Relaxed point defects in TeTiNa2O6 (R3)

Each is one defect in a periodic cell, named by the atoms that it adds and removes. Nearby atoms may have rearranged, and its site needn't be the most stable one. Unless it was free, the lattice is the bulk crystal's, which may come from another functional.

One O vacancy (Na16O47Te8Ti8), relaxed in r2SCAN:
79
Lattice="5.224 9.0483 0 0 -18.0966 0 0 6.0322 -10.4611" pbc="T T T"
Na 5.146 9.175 -10.085
Na 2.624 -4.573 -9.993
Na 5.143 0.007 -9.984
Na 2.582 4.471 -10.026
O 0.482 -4.661 -9.116
O 1.004 -7.327 -8.99
O 3.648 -6.328 -8.97
O 3.619 2.692 -9.023
O 0.507 4.493 -8.987
O 3.459 6.273 -8.982
O 0.936 -10.786 -8.94
O 3.042 -0.117 -8.913
O 0.966 1.755 -8.942
O 3.203 8.994 -8.945
O 3.522 -2.74 -8.813
Te 5.205 6.067 -8.145
Te 0 -12.086 -7.956
Te 2.596 -7.576 -7.971
Te 2.587 1.49 -7.961
Ti 0.009 -6.018 -7.799
Ti 2.619 7.5 -7.653
Ti 5.196 12.049 -7.676
Ti 2.764 -1.511 -7.382
O 4.715 4.668 -6.881
O 1.986 -8.976 -6.775
O 1.659 -6.292 -6.831
O 4.6 -4.456 -6.77
O 4.147 1.728 -6.813
O 1.662 2.774 -6.801
O 1.549 6.155 -6.787
O 4.205 7.253 -6.756
O 4.137 10.752 -6.761
O 1.996 0.116 -6.693
O 1.657 -2.678 -6.637
O 4.414 -1.753 -6.634
Na 2.694 4.52 -5.655
Na 0.041 -8.95 -5.573
Na 2.591 -4.537 -5.619
Na 5.192 9.019 -5.61
Na 0.021 -3.004 -4.862
Na 0.045 -12.063 -4.776
Na 2.627 -7.532 -4.798
Na 2.607 1.525 -4.79
O 1.058 -13.823 -3.735
O 1.011 -10.27 -3.701
O 3.656 -9.281 -3.714
O 0.586 -7.559 -3.708
O 3.63 -5.762 -3.727
O 1.055 -4.773 -3.728
O 3.212 -3.035 -3.718
O 1.008 -1.241 -3.725
O 3.658 -0.232 -3.717
O 0.58 1.486 -3.729
O 3.636 3.292 -3.732
O 3.197 6.029 -3.728
Te 0.018 -15.079 -2.739
Te 2.625 -10.544 -2.723
Te 0.015 -6.026 -2.731
Te 2.623 -1.505 -2.74
Ti 2.625 -4.52 -2.46
Ti 0.019 0.001 -2.458
Ti 2.625 4.535 -2.469
Ti 0.006 -9.045 -2.429
O 1.56 3.227 -1.551
O 4.298 4.27 -1.551
O 2.03 -11.987 -1.543
O 1.68 -9.305 -1.513
O 4.66 -7.464 -1.536
O 1.554 -5.832 -1.531
O 4.285 -4.811 -1.54
O 2.018 -2.943 -1.549
O 4.162 -1.309 -1.542
O 1.678 -0.276 -1.543
O 4.64 1.594 -1.512
O 4.162 7.757 -1.528
Na 0.006 -12.097 -0.435
Na 2.713 -7.527 -0.398
Na 0.003 -2.991 -0.385
Na 2.556 1.504 -0.347
